Relaxed structures from a DFT study of the etch step (*Si)Si(OH)3 + H2O(g) + H2O(g) → *SiH + H2O(g) + Si(OH)4(g) (H2O breaking the last Si-Si back bond, with a second H2O as the proton's relay; once the site has reacted with 2 H2O) on Si(111), with one H on each top Si atom

They can include metastable forms, forms that only their symmetry keeps from distorting, and reference structures, such as a clean host or a free molecule. Many lattices were held, and may come from another functional. Learned potentials proposed many of the starting structures, and made any amorphous part.

A slab (18 H, 1 O and 54 Si atoms), relaxed in r2SCAN+rVV10 with the first 27 atoms held:
73
Lattice="11.531 0 0 -5.7655 9.9861 0 0 0 22.5" pbc="T T F"
H 1.922 1.11 6
H 5.765 1.11 6
H 9.609 1.11 6
H 0 4.438 6
H 3.844 4.438 6
H 7.687 4.438 6
H -1.922 7.767 6
H 1.922 7.767 6
H 5.766 7.767 6
Si 1.922 1.11 7.496
Si 5.765 1.11 7.496
Si 9.609 1.11 7.496
Si 0 4.438 7.496
Si 3.844 4.438 7.496
Si 7.687 4.438 7.496
Si -1.922 7.767 7.496
Si 1.922 7.767 7.496
Si 5.766 7.767 7.496
Si 0 0 8.28
Si 3.844 0 8.28
Si 7.687 0 8.28
Si -1.922 3.329 8.28
Si 1.922 3.329 8.28
Si 5.766 3.329 8.28
Si -3.844 6.657 8.28
Si 0 6.657 8.28
Si 3.844 6.657 8.28
Si 0.001 0 10.629
Si 3.844 0.001 10.629
Si 7.687 0.001 10.628
Si -1.923 3.329 10.628
Si 1.922 3.326 10.626
Si 5.766 3.328 10.628
Si -3.844 6.657 10.628
Si -0.001 6.658 10.628
Si 3.847 6.658 10.627
Si 0 2.219 11.413
Si 3.845 2.221 11.415
Si 7.688 2.219 11.416
Si -1.922 5.547 11.414
Si 1.925 5.546 11.401
Si 5.765 5.546 11.413
Si -3.843 8.876 11.415
Si 0.001 8.878 11.414
Si 3.844 8.877 11.414
Si 1.92 5.547 13.748
Si -0.001 2.216 13.763
Si 3.841 2.225 13.766
Si 7.685 2.22 13.765
Si -1.928 5.549 13.764
Si 5.758 5.545 13.764
Si -3.846 8.877 13.764
Si -0.004 8.882 13.765
Si 3.845 8.877 13.763
Si 1.922 1.109 14.525
Si 5.763 1.113 14.528
Si 9.607 1.11 14.524
Si -0.002 4.439 14.513
Si 3.835 4.442 14.546
Si 7.683 4.439 14.527
Si -1.923 7.768 14.524
Si 1.92 7.766 14.513
Si 5.765 7.764 14.524
H 1.917 1.106 16.02
H 5.768 1.106 16.023
H 9.61 1.108 16.019
H 0.009 4.443 16.011
H 7.69 4.439 16.021
H -1.922 7.766 16.019
H 1.922 7.754 16.011
H 5.766 7.769 16.019
O 3.871 4.416 16.21
H 3.158 4.862 16.674

A slab (20 H, 2 O and 54 Si atoms), relaxed in r2SCAN+rVV10 with the first 27 atoms held:
76
Lattice="11.531 0 0 -5.7655 9.9861 0 0 0 25" pbc="T T F"
H 1.922 1.11 6
H 5.765 1.11 6
H 9.609 1.11 6
H 0 4.438 6
H 3.844 4.438 6
H 7.687 4.438 6
H -1.922 7.767 6
H 1.922 7.767 6
H 5.766 7.767 6
Si 1.922 1.11 7.496
Si 5.765 1.11 7.496
Si 9.609 1.11 7.496
Si 0 4.438 7.496
Si 3.844 4.438 7.496
Si 7.687 4.438 7.496
Si -1.922 7.767 7.496
Si 1.922 7.767 7.496
Si 5.766 7.767 7.496
Si 0 0 8.28
Si 3.844 0 8.28
Si 7.687 0 8.28
Si -1.922 3.329 8.28
Si 1.922 3.329 8.28
Si 5.766 3.329 8.28
Si -3.844 6.657 8.28
Si 0 6.657 8.28
Si 3.844 6.657 8.28
Si 3.838 0.036 10.646
Si -1.91 3.318 10.626
Si 1.928 3.337 10.631
Si 5.77 3.325 10.643
Si 3.838 6.649 10.63
Si 7.653 6.644 10.646
Si -0.055 6.689 10.582
Si -5.754 9.98 10.629
Si 1.936 9.98 10.625
Si 1.853 5.587 11.303
Si 0.018 2.212 11.414
Si 7.7 2.21 11.412
Si -1.933 5.542 11.386
Si -3.832 8.87 11.421
Si -0.001 8.888 11.388
Si 3.859 8.866 11.414
Si 3.853 2.256 11.491
Si 5.735 5.521 11.488
Si 1.868 5.58 13.611
H 3.163 4.836 13.697
Si -1.829 5.53 13.722
Si 0.063 8.814 13.724
Si 0.056 2.186 13.765
Si 7.735 2.187 13.759
Si 3.899 8.847 13.765
Si -3.799 8.853 13.772
Si 3.917 2.187 13.875
Si 5.825 5.505 13.873
Si 5.84 1.009 14.514
Si 9.661 1.081 14.522
Si 0.07 4.407 14.501
Si 7.813 4.425 14.491
Si -1.865 7.737 14.507
Si 1.983 7.725 14.501
Si 1.969 1.075 14.562
Si 5.82 7.747 14.561
Si 4.393 4.12 15.175
H 5.89 0.942 16.007
H 9.646 1.09 16.017
H 7.891 4.409 15.99
H 0.07 4.47 15.992
O 3.128 4.8 16.012
H -1.85 7.726 16.002
H 1.932 7.689 15.992
H 1.907 1.052 16.056
H 5.808 7.808 16.055
H 6.179 3.357 16.408
O 5.263 3.632 16.506
H 3.281 4.757 16.963

A slab (22 H, 3 O and 54 Si atoms), relaxed in r2SCAN+rVV10 with the first 27 atoms held:
79
Lattice="11.531 0 0 -5.7655 9.9861 0 0 0 25" pbc="T T F"
H 1.922 1.11 6
H 5.765 1.11 6
H 9.609 1.11 6
H 0 4.438 6
H 3.844 4.438 6
H 7.687 4.438 6
H -1.922 7.767 6
H 1.922 7.767 6
H 5.766 7.767 6
Si 1.922 1.11 7.496
Si 5.765 1.11 7.496
Si 9.609 1.11 7.496
Si 0 4.438 7.496
Si 3.844 4.438 7.496
Si 7.687 4.438 7.496
Si -1.922 7.767 7.496
Si 1.922 7.767 7.496
Si 5.766 7.767 7.496
Si 0 0 8.28
Si 3.844 0 8.28
Si 7.687 0 8.28
Si -1.922 3.329 8.28
Si 1.922 3.329 8.28
Si 5.766 3.329 8.28
Si -3.844 6.657 8.28
Si 0 6.657 8.28
Si 3.844 6.657 8.28
Si 7.686 0.007 10.628
Si 11.518 0.005 10.621
Si 1.927 3.333 10.641
Si 5.76 3.336 10.625
Si 9.599 3.338 10.623
Si -3.84 6.664 10.61
Si -1.915 9.942 10.588
Si 0.061 6.624 10.673
Si 3.842 6.652 10.654
Si 3.844 2.162 11.32
Si -0.01 2.227 11.394
Si 7.678 2.23 11.411
Si -1.918 5.564 11.387
Si 5.781 5.563 11.415
Si -3.85 8.884 11.378
Si 0.005 8.866 11.398
Si 3.837 8.88 11.421
Si 1.988 5.508 11.593
Si 3.786 2.166 13.63
Si -0.058 2.252 13.735
Si -2.006 5.604 13.721
Si -3.872 8.92 13.713
Si -0.057 8.962 13.735
Si 7.648 2.264 13.762
Si 5.822 5.669 13.761
Si 3.804 8.901 13.772
H 3.648 3.609 13.889
Si 1.859 5.59 14.051
H 4.571 5.029 14.212
Si 1.873 1.138 14.459
Si 9.562 1.138 14.514
Si 5.707 1.185 14.51
Si -0.147 4.469 14.503
Si 7.657 4.476 14.539
Si -1.959 7.821 14.496
Si 5.766 7.862 14.537
Si 1.83 7.885 14.556
H 1.922 1.142 15.962
H 9.589 1.146 16.01
H 5.674 1.164 16.002
H -0.345 4.338 15.989
H 7.707 4.481 16.032
H -1.964 7.807 15.992
H 5.898 7.962 16.017
H 1.824 8.052 16.042
Si 2.923 5.084 16.149
H 2.995 2.843 16.411
O 3.576 3.612 16.43
O 4.128 6.133 16.501
H 0.849 5.15 17.052
O 1.747 5.441 17.238
H 3.898 6.794 17.16

A slab (22 H, 3 O and 54 Si atoms), relaxed in r2SCAN+rVV10 with the first 27 atoms held:
79
Lattice="11.531 0 0 -5.7655 9.9861 0 0 0 25" pbc="T T F"
H 1.922 1.11 6
H 5.765 1.11 6
H 9.609 1.11 6
H 0 4.438 6
H 3.844 4.438 6
H 7.687 4.438 6
H -1.922 7.767 6
H 1.922 7.767 6
H 5.766 7.767 6
Si 1.922 1.11 7.496
Si 5.765 1.11 7.496
Si 9.609 1.11 7.496
Si 0 4.438 7.496
Si 3.844 4.438 7.496
Si 7.687 4.438 7.496
Si -1.922 7.767 7.496
Si 1.922 7.767 7.496
Si 5.766 7.767 7.496
Si 0 0 8.28
Si 3.844 0 8.28
Si 7.687 0 8.28
Si -1.922 3.329 8.28
Si 1.922 3.329 8.28
Si 5.766 3.329 8.28
Si -3.844 6.657 8.28
Si 0 6.657 8.28
Si 3.844 6.657 8.28
Si 1.929 3.324 10.643
Si 9.606 3.315 10.619
Si -3.83 6.667 10.605
Si -0.025 6.676 10.592
Si 3.853 6.65 10.626
Si 1.924 9.98 10.627
Si 5.767 9.977 10.624
Si 3.846 0.068 10.674
Si 5.763 3.332 10.652
Si 1.888 5.564 11.331
Si -0.001 2.209 11.403
Si 7.687 2.21 11.419
Si -1.92 5.538 11.369
Si 5.797 5.558 11.403
Si -3.83 8.877 11.394
Si -0.007 8.879 11.396
Si 3.847 8.864 11.409
Si 3.848 2.294 11.593
Si 1.8 5.522 13.644
Si -0.006 2.163 13.747
Si -1.916 5.497 13.697
Si 5.893 5.532 13.744
Si -3.849 8.786 13.731
Si 0.022 8.782 13.733
Si 7.683 2.168 13.768
Si 3.854 8.821 13.758
Si 3.848 2.119 14.045
H 2.985 4.718 14.011
H 4.703 4.765 14.164
Si 1.862 0.975 14.527
Si 9.606 1.055 14.515
Si -0.039 4.385 14.491
Si 7.758 4.387 14.527
Si -1.913 7.698 14.494
Si 1.94 7.688 14.496
Si 5.771 7.715 14.531
Si 5.825 0.961 14.556
H 1.662 0.884 16.009
H 5.977 0.866 16.037
H 9.615 1.069 16.011
H -0.057 4.45 15.981
H 7.92 4.462 16.004
H -1.915 7.692 15.99
H 1.924 7.653 15.994
H 5.792 7.747 16.026
H 2.738 5.153 16.108
Si 3.944 3.238 16.156
O 5.459 3.807 16.423
O 2.787 4.314 16.577
O 3.788 2.018 17.241
H 5.832 3.568 17.278
H 2.907 1.655 17.369

A slab (26 H, 5 O and 54 Si atoms), relaxed in r2SCAN+rVV10 with the first 27 atoms held:
85
Lattice="11.531 0 0 -5.7655 9.9861 0 0 0 27.5" pbc="T T F"
H 1.922 1.11 6
H 5.765 1.11 6
H 9.609 1.11 6
H 0 4.438 6
H 3.844 4.438 6
H 7.687 4.438 6
H -1.922 7.767 6
H 1.922 7.767 6
H 5.766 7.767 6
Si 1.922 1.11 7.496
Si 5.765 1.11 7.496
Si 9.609 1.11 7.496
Si 0 4.438 7.496
Si 3.844 4.438 7.496
Si 7.687 4.438 7.496
Si -1.922 7.767 7.496
Si 1.922 7.767 7.496
Si 5.766 7.767 7.496
Si 0 0 8.28
Si 3.844 0 8.28
Si 7.687 0 8.28
Si -1.922 3.329 8.28
Si 1.922 3.329 8.28
Si 5.766 3.329 8.28
Si -3.844 6.657 8.28
Si 0 6.657 8.28
Si 3.844 6.657 8.28
Si 7.684 0.007 10.626
Si 11.52 0.007 10.619
Si 1.932 3.328 10.643
Si 5.754 3.332 10.627
Si 9.603 3.338 10.624
Si -3.841 6.664 10.61
Si -1.915 9.943 10.587
Si 0.063 6.622 10.673
Si 3.841 6.651 10.653
Si 3.843 2.154 11.339
Si -0.006 2.226 11.398
Si 7.678 2.231 11.403
Si -1.918 5.565 11.384
Si 5.779 5.562 11.413
Si -3.85 8.885 11.376
Si 0.004 8.864 11.396
Si 3.837 8.881 11.412
Si 1.989 5.506 11.595
Si 3.776 2.196 13.656
Si -0.046 2.252 13.74
Si 7.652 2.269 13.749
Si -1.997 5.611 13.715
Si -3.859 8.957 13.708
Si -0.062 8.969 13.733
H 3.668 3.652 13.834
Si 5.831 5.686 13.757
Si 3.806 8.907 13.76
Si 1.862 5.589 14.056
H 4.582 5.067 14.243
Si 9.565 1.144 14.505
Si 1.882 1.16 14.505
Si 5.707 1.198 14.495
Si -0.148 4.468 14.505
Si 7.665 4.481 14.525
Si -1.964 7.826 14.496
Si 1.83 7.889 14.54
Si 5.783 7.886 14.515
H 1.908 1.117 15.996
H 9.572 1.147 16.002
H 5.698 1.156 15.991
H -0.373 4.329 15.984
H 7.723 4.476 16.018
H -1.972 7.809 15.991
H 5.888 7.976 16
H 1.839 8.059 16.031
Si 2.933 5.079 16.145
O 3.629 3.637 16.296
O 4.031 6.239 16.615
H 3.605 7.076 16.836
H 4.357 3.464 16.958
H 0.877 4.924 17.064
O 1.721 5.364 17.214
H 6.3 2.664 17.529
H 5.583 6.083 17.543
O 5.637 3.22 17.95
O 6.379 5.812 18.043
H 6.05 4.109 18.058
H 6.316 6.262 18.89

A slab (26 H, 5 O and 54 Si atoms), relaxed in r2SCAN+rVV10 with the first 27 atoms held:
85
Lattice="11.531 0 0 -5.7655 9.9861 0 0 0 27.5" pbc="T T F"
H 1.922 1.11 6
H 5.765 1.11 6
H 9.609 1.11 6
H 0 4.438 6
H 3.844 4.438 6
H 7.687 4.438 6
H -1.922 7.767 6
H 1.922 7.767 6
H 5.766 7.767 6
Si 1.922 1.11 7.496
Si 5.765 1.11 7.496
Si 9.609 1.11 7.496
Si 0 4.438 7.496
Si 3.844 4.438 7.496
Si 7.687 4.438 7.496
Si -1.922 7.767 7.496
Si 1.922 7.767 7.496
Si 5.766 7.767 7.496
Si 0 0 8.28
Si 3.844 0 8.28
Si 7.687 0 8.28
Si -1.922 3.329 8.28
Si 1.922 3.329 8.28
Si 5.766 3.329 8.28
Si -3.844 6.657 8.28
Si 0 6.657 8.28
Si 3.844 6.657 8.28
Si -0.001 0.001 10.629
Si 7.69 -0.001 10.629
Si -1.915 3.326 10.629
Si 1.923 3.333 10.635
Si 5.764 3.323 10.636
Si 7.681 6.65 10.622
Si 0.002 6.664 10.618
Si 3.845 6.656 10.636
Si -1.923 9.981 10.619
Si 0.008 2.218 11.425
Si 3.84 2.205 11.412
Si 7.692 2.218 11.413
Si 5.766 5.541 11.43
Si -1.917 5.55 11.392
Si 1.915 5.557 11.416
Si -3.845 8.869 11.401
Si 0 8.882 11.41
Si 3.846 8.875 11.42
Si -1.876 5.553 13.732
Si -3.847 8.859 13.745
Si 3.832 2.095 13.755
Si 0.014 2.217 13.781
Si 7.701 2.219 13.763
Si 1.833 5.636 13.761
Si 5.898 5.601 13.779
Si -0.003 8.901 13.758
Si 3.847 8.875 13.772
H 3.779 3.463 14.281
H 3.059 5.028 14.29
H 4.778 4.871 14.393
Si 1.909 1.057 14.535
Si 5.784 1.108 14.537
Si 9.62 1.108 14.532
Si 0.001 4.439 14.533
Si 7.774 4.441 14.507
Si -1.914 7.768 14.511
Si 1.897 7.82 14.542
Si 5.78 7.79 14.546
H 1.916 0.991 16.03
H 5.784 1.101 16.034
H 9.615 1.109 16.028
H 7.807 4.435 16.009
H -0.101 4.464 16.023
H -1.917 7.754 16.008
H 1.886 7.816 16.036
H 5.8 7.807 16.04
O 2.625 3.794 16.647
H 3.55 4.111 16.582
H 5.989 4.252 17.02
O 5.14 4.666 17.212
H 1.07 1.911 17.81
Si 1.967 3.921 18.121
H 4.887 4.381 18.105
H 0.306 5.412 18.107
O 0.882 2.719 18.297
O 1.19 5.31 18.468
O 3.235 3.878 19.172
H 3.057 4.212 20.054

A slab (26 H, 5 O and 54 Si atoms), relaxed in r2SCAN+rVV10 with the first 27 atoms held:
85
Lattice="11.531 0 0 -5.7655 9.9861 0 0 0 27.5" pbc="T T F"
H 1.922 1.11 6
H 5.765 1.11 6
H 9.609 1.11 6
H 0 4.438 6
H 3.844 4.438 6
H 7.687 4.438 6
H -1.922 7.767 6
H 1.922 7.767 6
H 5.766 7.767 6
Si 1.922 1.11 7.496
Si 5.765 1.11 7.496
Si 9.609 1.11 7.496
Si 0 4.438 7.496
Si 3.844 4.438 7.496
Si 7.687 4.438 7.496
Si -1.922 7.767 7.496
Si 1.922 7.767 7.496
Si 5.766 7.767 7.496
Si 0 0 8.28
Si 3.844 0 8.28
Si 7.687 0 8.28
Si -1.922 3.329 8.28
Si 1.922 3.329 8.28
Si 5.766 3.329 8.28
Si -3.844 6.657 8.28
Si 0 6.657 8.28
Si 3.844 6.657 8.28
Si 7.69 0.005 10.63
Si 11.527 0.003 10.628
Si 1.919 3.329 10.635
Si 5.768 3.322 10.636
Si 9.607 3.325 10.629
Si -3.842 6.657 10.619
Si 0.009 6.658 10.619
Si 3.846 6.66 10.635
Si -1.925 9.984 10.619
Si -0.001 2.22 11.424
Si 3.841 2.212 11.412
Si 7.689 2.219 11.437
Si -1.915 5.55 11.388
Si 1.926 5.549 11.424
Si 5.772 5.545 11.411
Si -3.847 8.874 11.402
Si 0 8.878 11.395
Si 3.844 8.878 11.422
Si -1.893 5.557 13.724
Si -3.854 8.857 13.747
Si -0.018 8.9 13.736
Si 3.831 2.084 13.754
Si -0.008 2.223 13.778
Si 7.688 2.223 13.796
Si 1.815 5.625 13.772
Si 5.911 5.613 13.752
Si 3.843 8.883 13.774
H 3.757 3.443 14.314
H 4.751 4.899 14.324
H 3.01 5.01 14.373
Si 1.892 1.061 14.516
Si 5.774 1.088 14.55
Si -0.027 4.442 14.544
Si 7.769 4.451 14.53
Si -1.92 7.767 14.507
Si 1.885 7.823 14.513
Si 5.772 7.79 14.547
Si 9.609 1.11 14.554
H 1.905 1.026 16.017
H 5.747 1.022 16.037
H 9.621 1.099 16.045
H 5.241 4.072 15.969
H -0.094 4.478 16.032
H 7.789 4.501 16.02
H -1.913 7.761 16.002
H 1.85 7.835 16.013
H 5.803 7.793 16.039
O 5.122 3.801 16.888
H 2.84 6.314 16.922
H 2.333 2.772 16.998
O 2.405 3.731 17.03
O 3.633 5.99 17.361
H 6.618 2.803 17.558
Si 3.781 4.391 17.611
O 7.419 2.28 17.725
H 7.576 2.382 18.668
O 4.082 4.026 19.166
H 3.468 4.353 19.825

A slab (26 H, 5 O and 54 Si atoms), relaxed in r2SCAN+rVV10 with the first 27 atoms held:
85
Lattice="11.531 0 0 -5.7655 9.9861 0 0 0 27.5" pbc="T T F"
H 1.922 1.11 6
H 5.765 1.11 6
H 9.609 1.11 6
H 0 4.438 6
H 3.844 4.438 6
H 7.687 4.438 6
H -1.922 7.767 6
H 1.922 7.767 6
H 5.766 7.767 6
Si 1.922 1.11 7.496
Si 5.765 1.11 7.496
Si 9.609 1.11 7.496
Si 0 4.438 7.496
Si 3.844 4.438 7.496
Si 7.687 4.438 7.496
Si -1.922 7.767 7.496
Si 1.922 7.767 7.496
Si 5.766 7.767 7.496
Si 0 0 8.28
Si 3.844 0 8.28
Si 7.687 0 8.28
Si -1.922 3.329 8.28
Si 1.922 3.329 8.28
Si 5.766 3.329 8.28
Si -3.844 6.657 8.28
Si 0 6.657 8.28
Si 3.844 6.657 8.28
Si 0.001 0.004 10.625
Si 3.843 0 10.618
Si 7.69 0.005 10.628
Si -1.921 3.325 10.628
Si 1.922 3.329 10.637
Si 5.765 3.326 10.637
Si 0.008 6.657 10.619
Si 3.844 6.656 10.638
Si 7.682 6.655 10.619
Si 0.002 2.22 11.423
Si 3.843 2.211 11.42
Si 7.689 2.221 11.427
Si 1.921 5.548 11.431
Si 5.768 5.545 11.427
Si -1.919 5.552 11.381
Si -3.843 8.874 11.398
Si 0 8.878 11.395
Si 3.847 8.878 11.41
Si -1.911 5.554 13.714
Si -3.84 8.875 13.74
Si -0.013 8.901 13.737
Si 3.839 2.091 13.765
Si 0.006 2.22 13.777
Si 7.689 2.226 13.782
Si 1.811 5.62 13.783
Si 5.891 5.608 13.777
Si 3.851 8.881 13.758
H 3.803 3.451 14.323
H 4.735 4.925 14.38
H 2.998 4.986 14.378
Si 1.903 1.068 14.539
Si 5.783 1.091 14.548
Si 9.613 1.11 14.527
Si -0.045 4.442 14.53
Si 7.756 4.448 14.534
Si -1.917 7.764 14.5
Si 1.894 7.825 14.504
Si 5.789 7.802 14.53
H 1.905 1.023 16.031
H 5.786 1.012 16.038
H 9.615 1.095 16.023
H -0.155 4.46 16.019
H 7.831 4.49 16.023
H -1.914 7.752 15.996
H 5.804 7.823 16.026
H 1.883 7.858 16.005
H 3.248 3.359 16.674
O 5.234 3.656 16.831
H 5.145 4.622 16.817
H 3.353 6.813 16.815
O 2.406 3.766 16.942
O 3.727 6.124 17.376
H 5.369 3.449 17.764
Si 2.657 5.015 17.948
H 0.443 5.294 17.965
O 1.241 5.773 18.2
O 3.356 4.42 19.3
H 3.592 5.057 19.978

A slab (26 H, 5 O and 54 Si atoms), relaxed in r2SCAN+rVV10 with the first 27 atoms held:
85
Lattice="11.531 0 0 -5.7655 9.9861 0 0 0 27.5" pbc="T T F"
H 1.922 1.11 6
H 5.765 1.11 6
H 9.609 1.11 6
H 0 4.438 6
H 3.844 4.438 6
H 7.687 4.438 6
H -1.922 7.767 6
H 1.922 7.767 6
H 5.766 7.767 6
Si 1.922 1.11 7.496
Si 5.765 1.11 7.496
Si 9.609 1.11 7.496
Si 0 4.438 7.496
Si 3.844 4.438 7.496
Si 7.687 4.438 7.496
Si -1.922 7.767 7.496
Si 1.922 7.767 7.496
Si 5.766 7.767 7.496
Si 0 0 8.28
Si 3.844 0 8.28
Si 7.687 0 8.28
Si -1.922 3.329 8.28
Si 1.922 3.329 8.28
Si 5.766 3.329 8.28
Si -3.844 6.657 8.28
Si 0 6.657 8.28
Si 3.844 6.657 8.28
Si 7.686 0.006 10.63
Si 11.513 0.007 10.623
Si 1.932 3.329 10.645
Si 5.756 3.328 10.626
Si 9.599 3.336 10.624
Si -3.836 6.665 10.602
Si -1.916 9.943 10.585
Si 0.063 6.624 10.672
Si 3.842 6.656 10.654
Si 3.842 2.154 11.337
Si -0.008 2.228 11.398
Si 7.678 2.228 11.415
Si -1.917 5.564 11.38
Si 5.785 5.561 11.394
Si -3.853 8.884 11.366
Si 0.004 8.866 11.395
Si 3.834 8.88 11.438
Si 1.991 5.508 11.593
Si 3.773 2.178 13.653
Si -0.054 2.257 13.74
Si -1.993 5.604 13.71
Si 5.833 5.673 13.731
Si -3.875 8.931 13.696
Si -0.063 8.969 13.731
Si 7.646 2.264 13.768
H 3.63 3.63 13.839
Si 3.797 8.899 13.798
Si 1.857 5.586 14.052
H 4.584 5.025 14.172
Si 1.869 1.138 14.476
Si 9.565 1.145 14.52
Si 5.7 1.193 14.516
Si -0.148 4.469 14.522
Si 7.663 4.483 14.525
Si -1.967 7.824 14.48
Si 5.773 7.86 14.525
Si 1.812 7.88 14.565
H 1.895 1.092 15.971
H 5.678 1.155 16.01
H 9.595 1.167 16.019
H -0.373 4.375 15.995
H 7.7 4.502 16.02
H -1.974 7.815 15.979
H 5.945 7.94 16.004
Si 3.003 5.046 16.092
H 1.764 8.024 16.056
O 3.751 3.635 16.3
O 3.991 6.317 16.425
H 4.706 6.142 17.045
H 3.55 3.033 17.076
O 1.788 5.079 17.234
H 1.404 5.945 17.404
H 0.017 2.356 17.486
H 0.854 3.606 17.812
H 3.387 1.113 18.048
O 0.599 2.728 18.157
O 3.196 2.025 18.287
H 2.212 2.098 18.313

A slab (26 H, 5 O and 54 Si atoms), relaxed in r2SCAN+rVV10 with the first 27 atoms held:
85
Lattice="11.531 0 0 -5.7655 9.9861 0 0 0 27.5" pbc="T T F"
H 1.922 1.11 6
H 5.765 1.11 6
H 9.609 1.11 6
H 0 4.438 6
H 3.844 4.438 6
H 7.687 4.438 6
H -1.922 7.767 6
H 1.922 7.767 6
H 5.766 7.767 6
Si 1.922 1.11 7.496
Si 5.765 1.11 7.496
Si 9.609 1.11 7.496
Si 0 4.438 7.496
Si 3.844 4.438 7.496
Si 7.687 4.438 7.496
Si -1.922 7.767 7.496
Si 1.922 7.767 7.496
Si 5.766 7.767 7.496
Si 0 0 8.28
Si 3.844 0 8.28
Si 7.687 0 8.28
Si -1.922 3.329 8.28
Si 1.922 3.329 8.28
Si 5.766 3.329 8.28
Si -3.844 6.657 8.28
Si 0 6.657 8.28
Si 3.844 6.657 8.28
Si 7.683 0.009 10.628
Si 11.517 0.009 10.62
Si 1.934 3.327 10.644
Si 5.754 3.327 10.626
Si 9.6 3.339 10.624
Si -3.842 6.661 10.605
Si -1.915 9.937 10.585
Si 0.064 6.622 10.675
Si 3.841 6.65 10.654
Si 3.844 2.147 11.335
Si -0.007 2.229 11.396
Si 7.678 2.231 11.415
Si -1.919 5.566 11.381
Si 5.781 5.558 11.405
Si -3.853 8.882 11.369
Si 0.006 8.864 11.4
Si 3.835 8.88 11.413
Si 1.99 5.504 11.599
Si 3.779 2.197 13.649
Si -0.051 2.266 13.738
Si -1.999 5.611 13.711
Si 5.83 5.68 13.746
Si -3.86 8.953 13.701
Si -0.064 8.979 13.74
Si 7.648 2.274 13.767
H 3.65 3.655 13.792
Si 3.803 8.91 13.763
Si 1.855 5.587 14.061
H 4.572 5.063 14.207
Si 9.568 1.149 14.508
Si 1.877 1.16 14.481
Si 5.702 1.207 14.518
Si -0.155 4.476 14.524
Si 7.662 4.49 14.537
Si -1.964 7.826 14.49
Si 1.825 7.886 14.543
Si 5.782 7.879 14.504
H 1.904 1.106 15.975
H 9.598 1.146 16.009
H 5.681 1.17 16.011
H -0.384 4.372 15.993
H 7.708 4.501 16.029
H -1.975 7.816 15.987
H 5.876 7.95 15.992
H 1.843 8.034 16.039
Si 2.98 5.026 16.112
O 3.677 3.576 16.227
O 4.068 6.15 16.618
H 3.811 7.075 16.554
H 3.53 3.031 17.051
O 1.713 5.109 17.2
H -0.064 2.318 17.446
H 0.759 3.594 17.715
H 1.906 5.654 17.97
O 0.524 2.724 18.092
H 3.39 1.192 18.257
H 2.158 2.142 18.321
O 3.143 2.116 18.352

A slab (26 H, 5 O and 54 Si atoms), relaxed in r2SCAN+rVV10 with the first 27 atoms held:
85
Lattice="11.531 0 0 -5.7655 9.9861 0 0 0 27.5" pbc="T T F"
H 1.922 1.11 6
H 5.765 1.11 6
H 9.609 1.11 6
H 0 4.438 6
H 3.844 4.438 6
H 7.687 4.438 6
H -1.922 7.767 6
H 1.922 7.767 6
H 5.766 7.767 6
Si 1.922 1.11 7.496
Si 5.765 1.11 7.496
Si 9.609 1.11 7.496
Si 0 4.438 7.496
Si 3.844 4.438 7.496
Si 7.687 4.438 7.496
Si -1.922 7.767 7.496
Si 1.922 7.767 7.496
Si 5.766 7.767 7.496
Si 0 0 8.28
Si 3.844 0 8.28
Si 7.687 0 8.28
Si -1.922 3.329 8.28
Si 1.922 3.329 8.28
Si 5.766 3.329 8.28
Si -3.844 6.657 8.28
Si 0 6.657 8.28
Si 3.844 6.657 8.28
Si 7.683 0.007 10.628
Si 11.516 0.007 10.62
Si 1.933 3.329 10.644
Si 5.756 3.33 10.627
Si 9.601 3.337 10.624
Si -3.842 6.659 10.605
Si -1.916 9.941 10.587
Si 0.062 6.624 10.672
Si 3.842 6.652 10.653
Si 3.844 2.153 11.336
Si -0.006 2.228 11.398
Si 7.679 2.229 11.413
Si -1.919 5.565 11.379
Si 5.78 5.559 11.41
Si -3.853 8.88 11.365
Si 0.004 8.866 11.4
Si 3.835 8.881 11.42
Si 1.989 5.508 11.591
Si 3.783 2.184 13.653
Si -0.053 2.265 13.742
Si -2 5.61 13.708
Si -3.875 8.925 13.695
Si -0.063 8.972 13.74
Si 7.648 2.269 13.764
H 3.635 3.635 13.844
Si 5.825 5.671 13.754
Si 3.8 8.902 13.772
Si 1.855 5.591 14.045
H 4.579 5.03 14.214
Si 1.877 1.136 14.454
Si 9.567 1.143 14.508
Si 5.706 1.197 14.52
Si -0.15 4.482 14.514
Si 7.664 4.485 14.53
Si -1.966 7.824 14.489
Si 5.768 7.865 14.526
Si 1.823 7.885 14.554
H 1.919 1.053 15.955
H 9.597 1.149 16.01
H 5.687 1.17 16.013
H -0.367 4.381 15.987
H 7.714 4.493 16.024
H -1.982 7.81 15.985
H 1.824 8.037 16.044
H 5.898 7.963 16.007
Si 2.931 5.067 16.121
O 3.517 3.554 16.27
O 4.095 6.16 16.517
H 1.081 2.196 17.032
H 3.769 6.93 16.992
H 3.622 3.263 17.208
O 1.769 5.34 17.254
H 1.167 4.597 17.408
O 0.767 2.671 17.82
H -0.143 2.378 17.94
H 2.402 2.746 18.835
O 3.365 2.865 18.902
H 3.475 3.692 19.382
